Relaxed structures: Pm-3m HfIr3(110) on R-3c LaAlO3(10-14)

2 cells of HfIr3(110) on 1 of LaAlO3(10-14), with [1-10] along [1-210]; the film is strained by −3.6% and −3.7% in the plane and +2.5% along its normal. The learned potential PET-MAD placed the film on the substrate, for up to three pairs of terminations. DFT then relaxed up to 6 Å on each side of the interface, with the rest of the substrate held and the rest of the film rigid, and the same atoms of each slab alone.

The interface (14 Al, 10 Hf, 30 Ir, 14 La and 42 O atoms), relaxed in r2SCAN+rVV10:
110
Lattice="5.3496 0 0 0 7.5583 0 0 0 46.08" pbc="T T F"
O 4.331 3.742 6.679
O 4.316 7.544 6.723
O 2.484 1.871 7.587
O 2.603 5.635 7.646
La 5.268 5.641 7.644
La 5.292 1.87 7.68
Al 2.841 3.738 7.769
Al 2.821 7.549 7.791
O 1.307 3.794 8.945
O 1.249 7.492 8.868
O 3.935 3.668 9.195
O 3.873 0.053 9.262
O 0.126 1.863 10.405
La 2.646 1.879 10.43
Al 5.344 3.751 10.386
La 2.647 5.626 10.383
O 5.26 5.645 10.366
Al 0.007 7.535 10.384
O 1.434 7.44 11.626
O 4.011 3.67 11.74
O 1.331 3.849 11.729
O 4.123 0.06 11.847
La 0 1.868 13.06
O 2.524 1.868 13.06
Al 2.675 3.758 13.06
La 0 5.647 13.06
O 2.825 5.647 13.06
Al 2.675 7.537 13.06
O 4.087 3.655 14.32
O 1.262 7.434 14.32
O 3.937 0.089 14.47
O 1.413 3.868 14.47
O 0.15 1.875 15.73
La 2.675 1.875 15.73
Al 0 3.765 15.73
La 2.675 5.654 15.73
O 5.199 5.654 15.73
Al 0 7.544 15.73
O 3.937 3.662 16.99
O 1.413 7.441 16.99
O 4.087 0.096 17.14
O 1.262 3.875 17.14
La 0 1.882 18.4
O 2.524 1.882 18.4
Al 2.675 3.772 18.4
La 0 5.662 18.4
O 2.825 5.662 18.4
Al 2.675 7.551 18.4
O 4.122 3.676 19.619
O 4.011 0.095 19.726
O 1.334 7.463 19.753
O 1.44 3.866 19.858
La 2.669 1.876 21.033
O 0.137 1.888 21.098
Al 5.335 3.781 21.085
La 2.672 5.681 21.084
O 5.244 5.663 21.075
Al 5.321 7.55 21.085
O 3.846 3.7 22.209
O 3.913 0.08 22.284
O 1.152 3.853 22.64
O 1.214 7.479 22.572
Al 2.729 3.771 23.641
Al 2.74 0.006 23.659
O 2.494 1.888 23.673
O 2.672 5.667 23.674
La 0.035 1.881 23.797
La 0.041 5.676 23.905
O 4.143 0.038 24.815
O 4.145 3.739 24.784
Hf 3.852 0 26.806
Ir 1.219 3.781 26.84
Hf 3.856 3.764 26.787
Ir 1.219 7.54 26.829
Ir 5.25 1.882 28.129
Ir 5.243 5.66 28.133
Ir 2.515 1.883 28.184
Ir 2.515 5.66 28.194
Ir 3.885 3.77 29.594
Ir 3.885 7.552 29.601
Hf 1.207 3.77 29.711
Hf 1.207 7.551 29.709
Ir 2.553 1.882 31.071
Ir 5.217 1.882 31.075
Ir 2.553 5.66 31.069
Ir 5.218 5.661 31.073
Ir 1.211 3.771 32.493
Hf 3.886 3.771 32.493
Hf 3.886 7.55 32.493
Ir 1.211 7.551 32.493
Ir 2.549 1.882 33.916
Ir 5.225 1.881 33.916
Ir 2.549 5.661 33.916
Ir 5.225 5.66 33.916
Hf 1.21 3.771 35.324
Ir 3.887 3.771 35.322
Hf 1.21 7.55 35.324
Ir 3.887 7.55 35.322
Ir 2.549 1.88 36.743
Ir 5.226 1.881 36.745
Ir 2.549 5.659 36.743
Ir 5.226 5.66 36.745
Hf 3.886 3.771 38.14
Hf 3.886 7.55 38.14
Ir 1.212 3.771 38.216
Ir 1.212 7.55 38.216
Ir 2.547 1.881 39.474
Ir 5.233 1.878 39.473
Ir 2.547 5.66 39.474
Ir 5.233 5.657 39.473

The strained slab of Pm-3m HfIr3(110) alone (10 Hf and 30 Ir atoms), relaxed in r2SCAN+rVV10:
40
Lattice="5.3496 0 0 0 7.5583 0 0 0 25.92" pbc="T T F"
Hf 3.912 3.767 6.646
Hf 3.912 7.546 6.646
Ir 1.237 3.767 6.685
Ir 1.237 7.546 6.685
Ir 2.562 1.877 7.958
Ir 5.262 1.877 7.959
Ir 2.562 5.657 7.958
Ir 5.262 5.657 7.959
Ir 3.912 3.767 9.373
Ir 3.912 7.546 9.373
Hf 1.237 3.767 9.474
Hf 1.237 7.546 9.474
Ir 2.578 1.878 10.866
Ir 5.245 1.878 10.866
Ir 2.578 5.657 10.866
Ir 5.245 5.657 10.866
Ir 1.236 3.768 12.284
Hf 3.912 3.767 12.284
Ir 1.236 7.547 12.284
Hf 3.912 7.546 12.284
Ir 2.575 1.878 13.707
Ir 5.251 1.877 13.707
Ir 2.575 5.657 13.707
Ir 5.251 5.656 13.707
Hf 1.236 3.767 15.115
Ir 3.912 3.767 15.113
Hf 1.236 7.546 15.115
Ir 3.912 7.546 15.113
Ir 2.575 1.876 16.534
Ir 5.252 1.877 16.536
Ir 2.575 5.655 16.534
Ir 5.252 5.657 16.536
Hf 3.912 3.767 17.931
Hf 3.912 7.546 17.931
Ir 1.238 3.767 18.007
Ir 1.238 7.546 18.007
Ir 2.573 1.877 19.265
Ir 5.259 1.874 19.265
Ir 2.573 5.657 19.265
Ir 5.259 5.653 19.265

The interface (14 Al, 10 Hf, 30 Ir, 14 La and 42 O atoms), relaxed in r2SCAN+rVV10:
110
Lattice="5.3496 0 0 0 7.5583 0 0 0 46.08" pbc="T T F"
O 1.676 3.75 6.725
O 3.669 7.53 6.727
O 0.037 1.844 7.699
La 2.666 1.843 7.675
La 2.683 5.625 7.675
O 5.315 5.625 7.697
Al 0.211 3.741 7.816
Al 5.137 7.52 7.817
O 3.907 3.704 8.826
O 1.441 7.483 8.831
O 4.159 0.001 9.327
O 1.188 3.781 9.325
La 0.007 1.851 10.43
O 2.598 1.855 10.403
Al 2.676 3.744 10.408
O 2.753 5.633 10.404
La 5.341 5.63 10.43
Al 2.672 7.523 10.409
O 4.128 3.674 11.622
O 1.222 7.453 11.623
O 3.88 0.045 11.89
O 1.469 3.824 11.89
O 0.15 1.861 13.084
La 2.675 1.861 13.084
Al 0 3.75 13.084
La 2.675 5.64 13.084
O 5.199 5.64 13.084
Al 0 7.53 13.084
O 3.937 3.647 14.344
O 1.413 7.427 14.344
O 4.087 0.081 14.494
O 1.262 3.861 14.494
La 0 1.868 15.754
O 2.524 1.868 15.754
Al 2.675 3.758 15.754
La 0 5.647 15.754
O 2.825 5.647 15.754
Al 2.675 7.537 15.754
O 4.087 3.655 17.014
O 1.262 7.434 17.014
O 3.937 0.089 17.164
O 1.413 3.868 17.164
O 0.15 1.875 18.423
La 2.675 1.875 18.423
Al 0 3.765 18.423
La 2.675 5.654 18.423
O 5.199 5.654 18.423
Al 0 7.544 18.423
O 3.898 3.696 19.638
O 1.455 7.448 19.633
O 4.132 0.062 19.903
O 1.222 3.86 19.896
O 2.564 1.883 21.047
La 5.337 5.664 21.047
Al 2.655 0.009 21.122
La 0.011 1.888 21.07
Al 2.689 3.756 21.122
O 2.775 5.664 21.128
O 4.158 3.702 22.235
O 1.176 7.504 22.228
O 3.791 0.09 22.704
O 1.541 3.809 22.691
Al 0.041 0.005 23.601
Al 5.297 3.772 23.602
O 5.271 5.672 23.642
O 0.076 1.893 23.709
La 2.683 5.676 23.88
La 2.652 1.895 24.118
O 4.07 3.758 24.962
O 1.271 7.521 24.96
Ir 2.549 3.969 26.616
Ir 2.789 7.365 26.621
Hf 5.27 3.78 26.721
Hf 0.068 7.537 26.72
Ir 1.365 1.905 27.983
Ir 3.973 1.856 27.991
Ir 1.333 5.63 28.142
Ir 4.005 5.694 28.141
Ir 0.009 0.028 29.49
Hf 2.669 0.017 29.543
Hf 2.667 3.747 29.54
Ir 5.329 3.738 29.489
Ir 1.332 5.662 30.942
Ir 4.006 5.661 30.942
Ir 1.326 1.88 30.957
Ir 4.011 1.886 30.957
Ir 2.668 3.772 32.368
Hf 5.344 3.772 32.369
Ir 2.668 7.551 32.368
Hf 5.344 7.551 32.369
Ir 1.333 1.882 33.792
Ir 4.007 1.883 33.791
Ir 1.333 5.661 33.792
Ir 4.007 5.662 33.791
Hf 2.668 3.772 35.199
Ir 5.344 3.772 35.198
Hf 2.668 7.551 35.199
Ir 5.344 7.551 35.198
Ir 1.334 1.882 36.62
Ir 4.007 1.881 36.619
Ir 1.334 5.661 36.62
Ir 4.007 5.66 36.619
Hf 5.343 3.772 38.015
Hf 5.343 7.551 38.015
Ir 2.67 3.772 38.092
Ir 2.67 7.551 38.092
Ir 1.341 1.879 39.349
Ir 4.004 1.882 39.349
Ir 1.341 5.658 39.349
Ir 4.004 5.661 39.349

The interface (14 Al, 10 Hf, 30 Ir, 14 La and 42 O atoms), relaxed in r2SCAN+rVV10:
110
Lattice="5.3496 0 0 0 7.5583 0 0 0 46.08" pbc="T T F"
O 3.652 3.746 6.717
O 1.693 7.523 6.714
O 0.055 1.879 7.678
La 2.665 1.887 7.681
La 2.684 5.663 7.681
O 5.296 5.656 7.679
Al 5.129 3.759 7.801
Al 0.22 7.539 7.801
O 3.93 0.034 8.859
O 1.417 3.813 8.864
O 4.14 3.696 9.291
O 1.208 7.476 9.29
La 0.002 1.863 10.429
O 2.571 1.865 10.408
Al 2.689 3.753 10.413
O 2.78 5.645 10.406
La 5.347 5.641 10.431
Al 2.66 7.532 10.412
O 4.055 0.058 11.703
O 1.296 3.838 11.705
O 3.959 3.661 11.813
O 1.392 7.439 11.814
O 0.15 1.861 13.088
La 2.675 1.861 13.088
Al 0 3.75 13.088
La 2.675 5.64 13.088
O 5.199 5.64 13.088
Al 0 7.53 13.088
O 3.937 3.647 14.348
O 1.413 7.427 14.348
O 4.087 0.081 14.498
O 1.262 3.861 14.498
La 0 1.868 15.758
O 2.524 1.868 15.758
Al 2.675 3.758 15.758
La 0 5.647 15.758
O 2.825 5.647 15.758
Al 2.675 7.537 15.758
O 4.087 3.655 17.017
O 1.262 7.434 17.017
O 3.937 0.089 17.168
O 1.413 3.868 17.168
O 0.15 1.875 18.427
La 2.675 1.875 18.427
Al 0 3.765 18.427
La 2.675 5.654 18.427
O 5.199 5.654 18.427
Al 0 7.544 18.427
O 3.996 0.087 19.738
O 1.355 3.876 19.735
O 4.042 3.667 19.809
O 1.31 7.437 19.803
La 0.003 1.877 21.075
O 2.527 1.871 21.068
Al 2.646 3.751 21.119
O 2.818 5.648 21.103
La 5.345 5.659 21.058
Al 2.7 7.553 21.12
O 4.095 0.076 22.309
O 1.245 3.859 22.301
O 3.854 3.651 22.637
O 1.482 7.451 22.621
Al 0.057 3.756 23.616
Al 5.29 7.541 23.617
O 0.121 1.862 23.697
O 5.235 5.642 23.675
La 2.688 5.635 23.888
La 2.656 1.857 24.068
O 4.07 0.029 24.984
O 1.281 3.79 24.981
Ir 2.795 3.925 26.624
Ir 2.553 7.358 26.616
Hf 0.071 3.776 26.73
Hf 5.277 7.535 26.732
Ir 1.371 1.847 27.992
Ir 3.978 1.902 28.008
Ir 4.008 5.618 28.132
Ir 1.342 5.684 28.134
Hf 2.672 0.005 29.541
Ir 5.333 0.009 29.494
Ir 0.015 3.734 29.495
Hf 2.674 3.739 29.545
Ir 4.011 5.649 30.948
Ir 1.337 5.652 30.949
Ir 1.329 1.875 30.961
Ir 4.018 1.867 30.96
Ir 2.673 3.761 32.37
Hf 5.349 3.761 32.371
Ir 2.673 7.541 32.37
Hf 5.349 7.54 32.371
Ir 1.338 1.871 33.793
Ir 4.012 1.872 33.793
Ir 1.338 5.65 33.793
Ir 4.012 5.651 33.793
Ir 0 3.761 35.199
Hf 2.673 3.761 35.201
Ir 0 7.54 35.199
Hf 2.673 7.54 35.201
Ir 1.339 1.871 36.622
Ir 4.012 1.87 36.62
Ir 4.012 5.649 36.62
Ir 1.339 5.65 36.622
Hf 5.349 3.761 38.017
Hf 5.349 7.54 38.017
Ir 2.675 3.761 38.093
Ir 2.675 7.54 38.093
Ir 1.346 1.868 39.351
Ir 4.009 1.871 39.351
Ir 1.346 5.647 39.351
Ir 4.009 5.65 39.351
